Relaxed structures from a DFT study of these cases:
- bis(acetylacetonato)dioxomolybdenum adsorbed on a full inhibitor layer of acetylacetone (enol) (bound by Hacac → C5H7O2* + ½ H2; 3.3 per nm²) on bare Mo(110)
- the reaction MoO2(acac)2 → MoO(acac)2* + O* (MoO2(acac)2 = bis(acetylacetonato)dioxomolybdenum) at a full inhibitor layer of acetylacetone (enol) (bound by Hacac → C5H7O2* + ½ H2; 3.3 per nm²) on bare Mo(110)
- the reaction MoO2(acac)2 → C10H13MoO6* + H* (by C-H scission; MoO2(acac)2 = bis(acetylacetonato)dioxomolybdenum) at a full inhibitor layer of acetylacetone (enol) (bound by Hacac → C5H7O2* + ½ H2; 3.3 per nm²) on bare Mo(110)
- bis(acetylacetonato)dioxomolybdenum adsorbed on a full inhibitor layer of acetylacetone (enol) (bound by Hacac → C5H7O2* + ½ H2; 3.3 per nm²), less one molecule per cell, on bare Mo(110)
- the reaction MoO2(acac)2 → C10H13MoO6* + H* (by C-H scission; MoO2(acac)2 = bis(acetylacetonato)dioxomolybdenum) at a full inhibitor layer of acetylacetone (enol) (bound by Hacac → C5H7O2* + ½ H2; 3.3 per nm²), less one molecule per cell, on bare Mo(110)

They can include metastable forms and reference structures, such as a clean host or a free molecule. Learned potentials proposed many of the starting structures, and made any amorphous part.

A slab (C35H49Mo89O16), relaxed in r2SCAN+rVV10 with the first 44 atoms held:
189
Lattice="12.9631 0 0 -6.1003 11.8623 0 0 0 30" pbc="T T F"
Mo 6.482 0 6
Mo 9.15 0.539 6
Mo 11.819 1.078 6
Mo 1.525 1.618 6
Mo 4.194 2.157 6
Mo 6.863 2.696 6
Mo 9.532 3.235 6
Mo -0.762 3.774 6
Mo 1.906 4.314 6
Mo 4.575 4.853 6
Mo 7.244 5.392 6
Mo -3.05 5.931 6
Mo -0.381 6.47 6
Mo 2.288 7.01 6
Mo 4.957 7.549 6
Mo 7.625 8.088 6
Mo -2.669 8.627 6
Mo 0 9.166 6
Mo 2.669 9.706 6
Mo 5.338 10.245 6
Mo -4.957 10.784 6
Mo -2.288 11.323 6
Mo 0 0 8.223
Mo 2.669 0.539 8.223
Mo 5.338 1.078 8.223
Mo 8.007 1.618 8.223
Mo 10.676 2.157 8.223
Mo 0.381 2.696 8.223
Mo 3.05 3.235 8.223
Mo 5.719 3.774 8.223
Mo 8.388 4.314 8.223
Mo -1.906 4.853 8.223
Mo 0.763 5.392 8.223
Mo 3.431 5.931 8.223
Mo 6.1 6.47 8.223
Mo 8.769 7.01 8.223
Mo -1.525 7.549 8.223
Mo 1.144 8.088 8.223
Mo 3.813 8.627 8.223
Mo 6.482 9.166 8.223
Mo -3.813 9.706 8.223
Mo -1.144 10.245 8.223
Mo 1.525 10.784 8.223
Mo 4.194 11.323 8.223
Mo 9.147 0.518 10.412
Mo 11.809 1.067 10.422
Mo 6.868 2.675 10.413
Mo 9.523 3.273 10.441
Mo -0.751 3.769 10.433
Mo 1.896 4.332 10.378
Mo 7.255 5.387 10.445
Mo 7.653 8.075 10.387
Mo -2.69 8.656 10.408
Mo 1.544 1.601 10.465
Mo 4.208 2.144 10.503
Mo 4.584 4.853 10.51
Mo -3.031 5.95 10.476
Mo -0.38 6.49 10.484
Mo 2.283 7.029 10.515
Mo 4.961 7.542 10.454
Mo -0.01 9.176 10.495
Mo 2.67 9.696 10.519
Mo 5.355 10.232 10.457
Mo -4.957 10.797 10.508
Mo -2.294 11.318 10.452
Mo 0.388 11.85 10.47
Mo 12.887 0.096 12.612
Mo 5.251 1.109 12.609
Mo 8.047 1.63 12.624
Mo 10.686 2.133 12.558
Mo 0.395 2.789 12.569
Mo 2.904 3.245 12.643
Mo 8.374 4.297 12.613
Mo 3.527 5.831 12.623
Mo 6.167 6.54 12.643
Mo 8.823 6.941 12.61
Mo -1.589 7.691 12.635
Mo 6.479 9.047 12.587
Mo 1.498 10.845 12.624
Mo 5.908 3.76 12.739
Mo 0.77 5.436 12.653
Mo 1.138 8.054 12.743
Mo 3.814 8.665 12.67
Mo -3.829 9.77 12.659
Mo -1.158 10.279 12.65
Mo 4.179 11.314 12.665
Mo 2.584 0.567 12.774
Mo -1.684 4.847 12.757
O -1.381 3.181 14.145
O 9.678 5.458 14.072
O 8.776 0.047 14.151
O 5.208 2.432 14.25
O 4.88 6.375 14.246
O 5.644 11.22 14.211
O 1.237 0.315 14.341
O 0.819 6.532 14.341
O 0.324 10.082 14.281
O 2.576 8.489 14.416
C 7.573 9.775 14.421
C 3.782 4.302 14.507
C 5.133 4.99 14.521
C 9.303 2.395 14.557
C 3.895 2.838 14.593
C -0.459 5.926 14.605
C -2.909 6.739 14.588
C 6.065 9.94 14.55
C 8.364 1.278 14.713
C 10.747 2.176 14.685
C -1.476 7.008 14.69
C -4.475 10.906 14.737
H 8.882 3.336 14.942
H 7.863 8.92 15.022
H 3.042 4.733 15.194
H 8.132 7.093 15.53
H -1.246 7.744 15.463
H 6.549 0.609 15.617
C 0.267 9.845 15.57
H 3.613 1.087 15.734
H -0.593 1.206 15.689
H 0.389 4.259 15.723
C 2.299 8.427 15.69
H -1.824 9.835 15.667
C 3.407 2.15 15.828
C 5.902 4.863 15.822
H 6.866 5.371 15.759
C 9.199 7.098 15.773
C 7.455 1.146 15.884
C 11.34 1.507 15.879
C -0.324 5.077 15.857
C 5.475 9.493 15.855
H 4.396 9.65 15.853
H 2.333 2.279 15.968
H 5.681 8.438 16.032
H 6.081 3.815 16.055
H -1.289 4.652 16.135
H 3.96 7.133 16.051
H -1.109 11.365 16.107
H 10.761 0.627 16.157
H 7.165 2.133 16.241
H -3.475 8.069 16.17
C 1.232 9.124 16.249
C -0.989 10.283 16.217
C -4.088 10.908 16.201
H -3.254 11.553 16.446
H 5.323 5.307 16.645
H 9.379 6.364 16.567
C 3.061 7.474 16.552
H -3.867 9.91 16.572
H 7.959 0.61 16.699
H 11.333 2.217 16.717
H 3.939 2.527 16.712
H 0.005 5.731 16.673
H 2.419 6.604 16.734
H 5.895 10.084 16.68
H -4.96 11.283 16.753
H 9.057 3.567 17.126
H 1.043 8.956 17.301
H -1.047 9.995 17.264
H 3.299 7.916 17.522
O -1.134 7.617 17.876
H 7.301 8.194 17.859
C 9.184 3.386 18.197
H 9.34 2.322 18.36
O -2.787 5.478 18.578
H 8.259 3.708 18.682
C 10.316 4.23 18.697
C 7.273 8.473 18.916
H 7.465 9.547 18.962
C -1.489 3.627 19.227
O -3.417 8.048 19.233
H 11.528 2.548 19.252
H 6.287 8.254 19.32
H 1.685 3.95 19.366
Mo -1.614 7.14 19.441
C -0.378 4.344 19.64
C 8.36 7.735 19.628
O -0.311 5.631 19.704
H 0.779 2.567 20.018
C 0.882 3.649 20.044
O -0.853 8.218 20.504
C 8.07 6.807 20.613
H 7.032 6.646 20.867
H 1.171 3.972 21.045
O -2.67 6.223 21.126
C 9.055 6.116 21.346
H 8.913 4.169 22.169
C 8.652 5.192 22.455
H 7.588 5.24 22.676
H 9.23 5.428 23.348

A slab (C35H49Mo89O16), relaxed in r2SCAN+rVV10 with the first 44 atoms held:
189
Lattice="12.9631 0 0 -6.1003 11.8623 0 0 0 30" pbc="T T F"
Mo 6.482 0 6
Mo 9.15 0.539 6
Mo 11.819 1.078 6
Mo 1.525 1.618 6
Mo 4.194 2.157 6
Mo 6.863 2.696 6
Mo 9.532 3.235 6
Mo -0.762 3.774 6
Mo 1.906 4.314 6
Mo 4.575 4.853 6
Mo 7.244 5.392 6
Mo -3.05 5.931 6
Mo -0.381 6.47 6
Mo 2.288 7.01 6
Mo 4.957 7.549 6
Mo 7.625 8.088 6
Mo -2.669 8.627 6
Mo 0 9.166 6
Mo 2.669 9.706 6
Mo 5.338 10.245 6
Mo -4.957 10.784 6
Mo -2.288 11.323 6
Mo 0 0 8.223
Mo 2.669 0.539 8.223
Mo 5.338 1.078 8.223
Mo 8.007 1.618 8.223
Mo 10.676 2.157 8.223
Mo 0.381 2.696 8.223
Mo 3.05 3.235 8.223
Mo 5.719 3.774 8.223
Mo 8.388 4.314 8.223
Mo -1.906 4.853 8.223
Mo 0.763 5.392 8.223
Mo 3.431 5.931 8.223
Mo 6.1 6.47 8.223
Mo 8.769 7.01 8.223
Mo -1.525 7.549 8.223
Mo 1.144 8.088 8.223
Mo 3.813 8.627 8.223
Mo 6.482 9.166 8.223
Mo -3.813 9.706 8.223
Mo -1.144 10.245 8.223
Mo 1.525 10.784 8.223
Mo 4.194 11.323 8.223
Mo 9.141 0.522 10.416
Mo 11.806 1.073 10.421
Mo 6.852 2.665 10.4
Mo 9.51 3.269 10.438
Mo 1.904 4.321 10.386
Mo -3.02 5.933 10.449
Mo 7.677 8.07 10.396
Mo -2.674 8.638 10.428
Mo 1.53 1.602 10.474
Mo 4.212 2.145 10.486
Mo -0.759 3.761 10.453
Mo 4.568 4.855 10.511
Mo 7.258 5.401 10.474
Mo -0.378 6.465 10.452
Mo 2.288 7.03 10.495
Mo 4.955 7.539 10.47
Mo 0.002 9.182 10.464
Mo 2.684 9.706 10.499
Mo 5.361 10.234 10.46
Mo -4.958 10.793 10.506
Mo -2.302 11.31 10.455
Mo 0.387 11.85 10.468
Mo 12.9 0.103 12.638
Mo 5.234 1.106 12.59
Mo 8.055 1.618 12.631
Mo 10.673 2.141 12.553
Mo 0.332 2.794 12.609
Mo 8.286 4.262 12.59
Mo 0.77 5.476 12.592
Mo 6.156 6.567 12.646
Mo -1.503 7.652 12.589
Mo 1.179 8.083 12.63
Mo 6.478 9.04 12.591
Mo 1.48 10.835 12.631
Mo 2.579 0.59 12.721
Mo 2.877 3.26 12.669
Mo 5.847 3.732 12.743
Mo 3.509 5.846 12.679
Mo 8.92 6.993 12.73
Mo 3.816 8.655 12.663
Mo -3.825 9.727 12.677
Mo -1.154 10.275 12.651
Mo 4.175 11.311 12.669
Mo -1.932 4.884 12.837
H 1.33 3.886 13.755
O 0.083 6.854 14.046
O 8.775 0.003 14.143
O -1.429 3.217 14.144
O 9.356 5.345 14.125
O 5.657 11.189 14.201
O 1.294 0.199 14.324
O 5.215 2.361 14.255
O 4.933 6.264 14.27
O 0.28 10.151 14.334
O 2.491 8.38 14.382
C 3.794 4.219 14.544
C -1.142 6.126 14.534
C 7.551 9.69 14.45
C 9.314 2.327 14.598
C 3.9 2.751 14.594
C 5.152 4.874 14.557
C 6.04 9.901 14.559
C 8.391 1.221 14.74
C 10.763 2.157 14.689
C -2.259 7.141 14.681
C 9.382 6.576 14.827
C -4.48 10.79 14.772
H 8.916 3.244 15.033
H 7.805 8.82 15.046
H 3.061 4.634 15.247
H -2.071 8.003 15.326
H 6.466 0.725 15.551
C 0.228 9.818 15.592
H -1.816 10.306 15.61
H 3.613 0.951 15.653
H -0.51 1.26 15.65
H 0.051 4.744 15.701
H 7.002 4.754 15.732
C 2.232 8.334 15.66
C 3.393 2.008 15.79
C 5.924 4.672 15.849
C -0.769 5.454 15.837
H 7.488 6.797 15.846
H 4.345 9.636 15.833
C 7.435 1.101 15.873
C 11.414 1.514 15.859
H 2.318 2.123 15.927
C 5.426 9.48 15.862
H 3.915 7.063 16.009
C 8.555 6.734 16.056
H 5.632 8.431 16.071
H 10.873 0.621 16.165
H 5.726 3.678 16.246
H -1.625 4.906 16.236
C 1.184 9.043 16.233
C -4.117 10.796 16.24
H 7.308 2.074 16.347
C -0.989 10.264 16.319
C 3.005 7.379 16.508
H -3.318 11.477 16.505
H 7.855 0.422 16.622
H 5.6 5.405 16.6
H -0.472 6.208 16.577
H 8.865 7.64 16.577
H -3.859 9.798 16.589
H 11.373 2.223 16.691
H 3.91 2.35 16.696
H 8.73 5.892 16.735
H 2.38 6.492 16.674
H 5.824 10.091 16.682
H -0.843 11.276 16.716
H -5.008 11.128 16.789
O 9.153 3.824 17.057
H -1.243 9.608 17.151
H 1.019 8.87 17.289
H 3.228 7.804 17.488
H 0.729 3.3 17.695
H 3.272 10.806 17.906
O 9.553 1.552 18.51
C 0.536 2.793 18.631
O -1.606 3.683 18.646
Mo 9.432 3.823 18.764
C 8.817 0.674 19.015
C 3.222 11.119 18.953
H 1.326 2.223 19.098
C -0.676 2.912 19.239
O 7.508 3.279 19.218
O 9.205 5.45 19.197
H 4.965 2.896 19.338
H 4.24 11.094 19.345
H 2.594 10.42 19.504
C 7.548 0.932 19.581
C 6.954 2.186 19.6
H 6.976 0.098 19.964
C 5.547 2.354 20.086
H 5.068 1.403 20.306
C -0.995 2.281 20.487
O 9.761 3.094 20.682
H -0.211 1.699 20.953
H 5.556 2.973 20.986
C 10.77 2.406 21.138
H 9.68 1.056 22.369
C 10.524 1.746 22.459
H 11.397 1.203 22.817
H 10.239 2.498 23.198

A slab (C35H49Mo89O16), relaxed in r2SCAN+rVV10 with the first 44 atoms held:
189
Lattice="12.9631 0 0 -6.1003 11.8623 0 0 0 30" pbc="T T F"
Mo 6.482 0 6
Mo 9.15 0.539 6
Mo 11.819 1.078 6
Mo 1.525 1.618 6
Mo 4.194 2.157 6
Mo 6.863 2.696 6
Mo 9.532 3.235 6
Mo -0.762 3.774 6
Mo 1.906 4.314 6
Mo 4.575 4.853 6
Mo 7.244 5.392 6
Mo -3.05 5.931 6
Mo -0.381 6.47 6
Mo 2.288 7.01 6
Mo 4.957 7.549 6
Mo 7.625 8.088 6
Mo -2.669 8.627 6
Mo 0 9.166 6
Mo 2.669 9.706 6
Mo 5.338 10.245 6
Mo -4.957 10.784 6
Mo -2.288 11.323 6
Mo 0 0 8.223
Mo 2.669 0.539 8.223
Mo 5.338 1.078 8.223
Mo 8.007 1.618 8.223
Mo 10.676 2.157 8.223
Mo 0.381 2.696 8.223
Mo 3.05 3.235 8.223
Mo 5.719 3.774 8.223
Mo 8.388 4.314 8.223
Mo -1.906 4.853 8.223
Mo 0.763 5.392 8.223
Mo 3.431 5.931 8.223
Mo 6.1 6.47 8.223
Mo 8.769 7.01 8.223
Mo -1.525 7.549 8.223
Mo 1.144 8.088 8.223
Mo 3.813 8.627 8.223
Mo 6.482 9.166 8.223
Mo -3.813 9.706 8.223
Mo -1.144 10.245 8.223
Mo 1.525 10.784 8.223
Mo 4.194 11.323 8.223
Mo 9.146 0.516 10.406
Mo 11.808 1.067 10.413
Mo 6.866 2.68 10.415
Mo 9.521 3.275 10.445
Mo -0.754 3.766 10.433
Mo 1.901 4.333 10.388
Mo 7.264 5.393 10.439
Mo 7.651 8.076 10.39
Mo -2.689 8.657 10.411
Mo 1.541 1.601 10.466
Mo 4.214 2.146 10.496
Mo 4.586 4.859 10.507
Mo -3.03 5.95 10.474
Mo -0.38 6.492 10.476
Mo 2.284 7.031 10.521
Mo 4.965 7.546 10.456
Mo -0.005 9.177 10.494
Mo 2.673 9.696 10.526
Mo 5.357 10.234 10.459
Mo -4.959 10.793 10.501
Mo -2.291 11.316 10.451
Mo 0.385 11.848 10.472
Mo 10.69 2.147 12.542
Mo 12.887 0.099 12.615
Mo 5.242 1.13 12.602
Mo 8.045 1.618 12.606
Mo 0.377 2.755 12.574
Mo 8.388 4.278 12.632
Mo 3.55 5.856 12.62
Mo 8.833 6.94 12.604
Mo -1.569 7.701 12.622
Mo 6.485 9.059 12.589
Mo 1.483 10.841 12.636
Mo 2.59 0.566 12.745
Mo 2.941 3.256 12.664
Mo 5.905 3.775 12.718
Mo 0.744 5.457 12.661
Mo 6.175 6.523 12.655
Mo 3.829 8.675 12.678
Mo -3.828 9.771 12.654
Mo -1.154 10.276 12.661
Mo 4.177 11.331 12.671
Mo -1.702 4.857 12.757
Mo 1.159 8.039 12.757
H 1.407 3.818 13.727
O 8.758 0.073 14.124
O -1.416 3.199 14.143
O 9.673 5.512 14.062
O 5.255 2.457 14.248
O 5.645 11.23 14.211
O 1.244 0.327 14.322
O 4.888 6.422 14.255
O 0.281 10.181 14.336
O 0.822 6.554 14.365
O 2.55 8.549 14.415
C 7.584 9.793 14.417
C 9.268 2.424 14.51
C 3.852 4.331 14.52
C 5.184 5.047 14.529
C 3.96 2.875 14.614
C -0.457 5.96 14.624
C -2.901 6.757 14.615
C 6.063 9.95 14.556
C 8.343 1.304 14.696
C 10.709 2.213 14.686
C -1.478 7.037 14.695
C -4.502 10.933 14.768
H 8.872 3.351 14.955
H 7.871 8.941 15.021
H 3.101 4.768 15.19
H -1.248 7.801 15.442
H 8.132 7.132 15.523
H 6.459 0.796 15.587
C 0.238 9.887 15.607
H 3.632 1.094 15.685
H -0.648 1.276 15.735
H 6.956 5.395 15.742
C 2.289 8.474 15.693
H -1.857 10.023 15.663
C 3.458 2.158 15.825
H 0.357 4.292 15.762
C 5.98 4.914 15.809
C 9.196 7.163 15.768
C 7.439 1.174 15.869
C 11.269 1.544 15.888
C -0.364 5.105 15.87
C 5.509 9.526 15.884
H 4.428 9.667 15.9
H 2.39 2.314 15.984
H 6.154 3.866 16.046
H 3.979 7.215 16.043
H 10.699 0.652 16.143
H -1.332 4.677 16.129
H -3.493 8.16 16.104
H 5.742 8.482 16.091
C -4.139 10.968 16.235
C 1.219 9.157 16.262
C -1.009 10.292 16.301
H 7.326 2.143 16.354
H -1.038 11.381 16.417
C 3.07 7.53 16.542
H -3.287 11.592 16.471
H 7.894 0.492 16.594
H 5.426 5.366 16.643
H 9.366 6.464 16.594
H -3.969 9.974 16.64
H 11.192 2.241 16.73
H 4.009 2.483 16.718
H -0.055 5.747 16.705
H 2.448 6.642 16.708
H 5.934 10.149 16.681
H -5.001 11.4 16.759
O 9.249 4.157 16.851
H 1.058 8.988 17.319
H -1.118 9.829 17.28
H 3.296 7.96 17.519
H 0.616 2.983 17.9
H 3.034 11.273 18.316
O 9.24 1.983 18.516
O -1.674 3.835 18.634
Mo 9.406 4.258 18.57
C 0.287 2.616 18.862
H 4.816 3.932 18.862
O 7.399 4.012 18.901
O 9.39 5.934 18.867
C 8.374 1.262 19.064
C 2.623 11.672 19.246
C 6.686 3.042 19.348
H 0.94 1.978 19.44
C -0.923 2.989 19.363
C 7.112 1.731 19.497
H 1.778 11.067 19.572
C 5.286 3.433 19.712
H 6.417 1.02 19.92
H 4.681 2.581 20.015
H 3.419 11.61 19.994
H 5.321 4.161 20.525
C 11.548 2.551 20.637
O 9.478 3.683 20.571
H -0.762 1.915 21.22
C 10.342 2.918 21.174
H 8.981 1.894 22.45
C 9.916 2.455 22.533
H 10.669 1.832 23.012
H 9.707 3.321 23.166

A slab (C25H35Mo88O10), relaxed in r2SCAN+rVV10 with the first 44 atoms held:
158
Lattice="12.9631 0 0 -6.1003 11.8623 0 0 0 25" pbc="T T F"
Mo 6.482 0 6
Mo 9.15 0.539 6
Mo 11.819 1.078 6
Mo 1.525 1.618 6
Mo 4.194 2.157 6
Mo 6.863 2.696 6
Mo 9.532 3.235 6
Mo -0.762 3.774 6
Mo 1.906 4.314 6
Mo 4.575 4.853 6
Mo 7.244 5.392 6
Mo -3.05 5.931 6
Mo -0.381 6.47 6
Mo 2.288 7.01 6
Mo 4.957 7.549 6
Mo 7.625 8.088 6
Mo -2.669 8.627 6
Mo 0 9.166 6
Mo 2.669 9.706 6
Mo 5.338 10.245 6
Mo -4.957 10.784 6
Mo -2.288 11.323 6
Mo 0 0 8.223
Mo 2.669 0.539 8.223
Mo 5.338 1.078 8.223
Mo 8.007 1.618 8.223
Mo 10.676 2.157 8.223
Mo 0.381 2.696 8.223
Mo 3.05 3.235 8.223
Mo 5.719 3.774 8.223
Mo 8.388 4.314 8.223
Mo -1.906 4.853 8.223
Mo 0.763 5.392 8.223
Mo 3.431 5.931 8.223
Mo 6.1 6.47 8.223
Mo 8.769 7.01 8.223
Mo -1.525 7.549 8.223
Mo 1.144 8.088 8.223
Mo 3.813 8.627 8.223
Mo 6.482 9.166 8.223
Mo -3.813 9.706 8.223
Mo -1.144 10.245 8.223
Mo 1.525 10.784 8.223
Mo 4.194 11.323 8.223
Mo 9.147 0.518 10.415
Mo 11.808 1.067 10.423
Mo 6.868 2.676 10.413
Mo 9.524 3.275 10.442
Mo -0.751 3.769 10.435
Mo 1.895 4.331 10.377
Mo 7.256 5.389 10.445
Mo 7.654 8.075 10.388
Mo -2.689 8.657 10.408
Mo 1.542 1.6 10.465
Mo 4.208 2.144 10.5
Mo 4.585 4.853 10.507
Mo -3.03 5.949 10.475
Mo -0.381 6.489 10.484
Mo 2.283 7.029 10.514
Mo 4.961 7.542 10.454
Mo -0.009 9.177 10.494
Mo 2.672 9.697 10.519
Mo 5.356 10.232 10.457
Mo -4.957 10.798 10.507
Mo -2.293 11.319 10.451
Mo 0.39 11.85 10.471
Mo 12.883 0.095 12.612
Mo 5.252 1.106 12.604
Mo 8.048 1.634 12.627
Mo 10.687 2.135 12.561
Mo 0.395 2.79 12.569
Mo 2.905 3.243 12.639
Mo 8.376 4.3 12.614
Mo 3.525 5.827 12.621
Mo 6.17 6.542 12.644
Mo 8.827 6.94 12.612
Mo -1.586 7.694 12.633
Mo 6.48 9.05 12.589
Mo 1.494 10.842 12.632
Mo 5.908 3.759 12.734
Mo 0.771 5.432 12.652
Mo 1.143 8.052 12.734
Mo 3.818 8.664 12.667
Mo -3.828 9.772 12.656
Mo -1.154 10.286 12.654
Mo 4.179 11.315 12.667
Mo 2.584 0.568 12.774
Mo -1.687 4.848 12.765
O 8.773 0.05 14.149
O 9.679 5.464 14.081
O 5.214 2.426 14.241
O -1.387 3.181 14.155
O 4.874 6.37 14.24
O 5.646 11.215 14.214
O 1.231 0.324 14.337
O 0.815 6.532 14.339
O 0.308 10.116 14.313
O 2.57 8.496 14.408
C 7.582 9.78 14.416
C 3.783 4.293 14.504
C 5.13 4.986 14.515
C 9.293 2.398 14.563
C 3.901 2.828 14.588
C -0.469 5.935 14.603
C -2.918 6.755 14.582
C 6.073 9.937 14.556
C 8.358 1.278 14.715
C 10.737 2.171 14.687
C -1.478 7.025 14.689
C -4.476 10.918 14.735
H 8.881 3.33 14.976
H 7.877 8.926 15.015
H 3.041 4.715 15.194
H -1.247 7.764 15.462
H 6.532 0.626 15.617
H 8.138 7.068 15.579
C 0.256 9.83 15.588
H -1.841 9.911 15.634
H 3.646 1.071 15.717
H -0.607 1.244 15.736
H 0.384 4.284 15.742
C 2.305 8.421 15.682
C 3.422 2.13 15.82
C 5.9 4.86 15.815
H 6.859 5.376 15.752
C 9.21 7.102 15.787
C 7.452 1.138 15.889
C 11.309 1.503 15.892
C -0.336 5.097 15.861
C 5.506 9.496 15.873
H 4.423 9.63 15.881
H 2.347 2.242 15.963
H 6.088 3.813 16.042
H 4.002 7.174 16.033
H 10.754 0.597 16.129
H -1.298 4.662 16.138
H 5.74 8.45 16.066
H -3.488 8.091 16.156
C 1.23 9.099 16.249
C -4.1 10.928 16.203
H 7.189 2.124 16.271
C -1.003 10.236 16.259
H -1.072 11.327 16.315
H -3.257 11.56 16.45
C 3.087 7.473 16.531
H 5.319 5.295 16.64
H 9.426 6.376 16.582
H -3.905 9.927 16.58
H 7.953 0.576 16.688
H 11.234 2.191 16.745
H 3.95 2.509 16.706
H -0.005 5.755 16.676
H 2.477 6.574 16.678
H 5.922 10.108 16.684
H -4.969 11.323 16.746
H 1.063 8.931 17.305
H -1.1 9.82 17.261
H 3.302 7.896 17.514

A slab (C35H49Mo89O16), relaxed in r2SCAN+rVV10 with the first 44 atoms held:
189
Lattice="12.9631 0 0 -6.1003 11.8623 0 0 0 30" pbc="T T F"
Mo 6.482 0 6
Mo 9.15 0.539 6
Mo 11.819 1.078 6
Mo 1.525 1.618 6
Mo 4.194 2.157 6
Mo 6.863 2.696 6
Mo 9.532 3.235 6
Mo -0.762 3.774 6
Mo 1.906 4.314 6
Mo 4.575 4.853 6
Mo 7.244 5.392 6
Mo -3.05 5.931 6
Mo -0.381 6.47 6
Mo 2.288 7.01 6
Mo 4.957 7.549 6
Mo 7.625 8.088 6
Mo -2.669 8.627 6
Mo 0 9.166 6
Mo 2.669 9.706 6
Mo 5.338 10.245 6
Mo -4.957 10.784 6
Mo -2.288 11.323 6
Mo 0 0 8.223
Mo 2.669 0.539 8.223
Mo 5.338 1.078 8.223
Mo 8.007 1.618 8.223
Mo 10.676 2.157 8.223
Mo 0.381 2.696 8.223
Mo 3.05 3.235 8.223
Mo 5.719 3.774 8.223
Mo 8.388 4.314 8.223
Mo -1.906 4.853 8.223
Mo 0.763 5.392 8.223
Mo 3.431 5.931 8.223
Mo 6.1 6.47 8.223
Mo 8.769 7.01 8.223
Mo -1.525 7.549 8.223
Mo 1.144 8.088 8.223
Mo 3.813 8.627 8.223
Mo 6.482 9.166 8.223
Mo -3.813 9.706 8.223
Mo -1.144 10.245 8.223
Mo 1.525 10.784 8.223
Mo 4.194 11.323 8.223
Mo 9.13 0.518 10.435
Mo 11.808 1.08 10.426
Mo 6.857 2.678 10.401
Mo 9.526 3.288 10.426
Mo 1.895 4.36 10.434
Mo 7.252 5.4 10.443
Mo -3.013 5.926 10.436
Mo -0.36 6.476 10.445
Mo 7.654 8.065 10.392
Mo -2.673 8.642 10.417
Mo 5.366 10.248 10.446
Mo 1.54 1.604 10.457
Mo 4.19 2.15 10.48
Mo -0.746 3.771 10.454
Mo 4.593 4.853 10.489
Mo 2.288 7.017 10.501
Mo 4.954 7.529 10.471
Mo 0.013 9.206 10.496
Mo 2.693 9.725 10.499
Mo -4.948 10.803 10.503
Mo -2.293 11.308 10.469
Mo 0.368 11.853 10.471
Mo 8.016 1.669 12.521
Mo -1.477 7.53 12.531
Mo -0.041 0.113 12.614
Mo 5.242 1.073 12.583
Mo 10.649 2.168 12.551
Mo 0.378 2.758 12.611
Mo 2.933 3.219 12.59
Mo 8.327 4.331 12.605
Mo 8.746 7.03 12.627
Mo 3.883 8.751 12.619
Mo 6.472 9.084 12.558
Mo 2.587 0.576 12.733
Mo 5.859 3.791 12.69
Mo -1.871 4.942 12.718
Mo 0.743 5.354 12.741
Mo 3.447 5.955 12.735
Mo 6.083 6.507 12.682
Mo 1.24 8.065 12.697
Mo -3.838 9.751 12.685
Mo -1.083 10.271 12.658
Mo 4.18 11.438 12.699
Mo 1.639 10.828 12.862
O 1.826 6.565 13.91
O -0.645 8.58 14.138
O 5.257 2.39 14.209
O -1.505 3.237 14.166
O 9.505 5.472 14.161
O 5.675 11.249 14.188
O 1.26 0.283 14.336
O 2.381 9.168 14.258
O 4.938 6.322 14.379
C 7.533 9.752 14.421
O 0.141 10.941 14.378
O 2.819 11.797 14.41
C 9.245 2.355 14.478
C 3.938 2.78 14.524
C 3.823 4.241 14.452
C 5.172 4.923 14.542
C -2.878 7.799 14.481
C 6.031 9.957 14.534
C -1.441 7.538 14.634
C 8.351 1.205 14.663
C 10.675 2.204 14.683
C 9.109 6.734 14.706
H 8.795 3.299 14.814
O 0.603 4.456 14.794
C -4.515 10.873 14.772
H -3.19 8.764 14.896
H 7.778 8.889 15.033
H 3.064 4.661 15.112
H 3.511 0.97 15.514
C 2.124 9.016 15.551
C 0.105 10.462 15.596
H -1.969 10.679 15.641
H 12.303 1.229 15.67
C 3.387 2.034 15.694
H 7 4.537 15.674
H 0.112 6.572 15.749
H 3.607 7.474 15.711
H 6.486 0.892 15.752
C 11.243 1.433 15.822
H 2.325 2.233 15.832
C 5.926 4.619 15.829
H 7.255 6.727 15.849
C 5.433 9.557 15.849
H 10.711 0.492 15.936
C 7.484 1.282 15.893
C -0.938 6.925 15.886
H 4.38 9.833 15.864
C 8.333 6.709 15.994
H 5.538 8.487 16.021
H 7.37 2.322 16.187
H -1.643 6.163 16.2
C 1.109 9.709 16.181
H 5.581 3.68 16.257
C 2.843 7.962 16.31
C -1.143 10.734 16.348
C -4.247 10.889 16.268
Mo 0.303 4.576 16.532
H 3.926 2.292 16.617
H 5.747 5.417 16.553
H 8.587 5.817 16.569
H 2.13 7.197 16.62
H 8.611 7.569 16.607
H -3.918 9.918 16.641
H -3.539 11.649 16.58
H 7.976 0.74 16.712
H 11.141 2.015 16.738
H -0.873 7.673 16.687
H 5.92 10.1 16.669
H -5.204 11.128 16.749
H -1.139 11.742 16.777
H 8.909 3.63 16.889
O -1.601 4.183 16.926
O 2.272 5.054 17.038
H 3.285 8.377 17.22
H 0.963 9.461 17.226
H -1.3 10.017 17.154
O 0.588 2.872 17.615
H 4.321 6.197 17.81
C 9.275 3.692 17.912
C 10.596 4.391 17.94
C 2.848 4.679 18.109
H 9.389 2.662 18.267
O 0.202 5.644 18.304
C 1.482 2.663 18.525
H 8.538 4.191 18.541
H 1.522 0.541 18.59
C 3.955 5.558 18.609
C 2.513 3.53 18.845
H 4.774 4.983 19.04
C -2.009 5.217 19.013
C -0.778 5.848 19.12
C 1.306 1.374 19.263
H 3.545 6.202 19.395
H 0.263 1.272 19.571
H 3.139 3.28 19.691
H -2.748 5.392 19.782
H -0.297 7.811 19.784
H 1.96 1.306 20.13
C -0.492 6.825 20.217
H 0.415 6.528 20.749
H -1.317 6.907 20.923
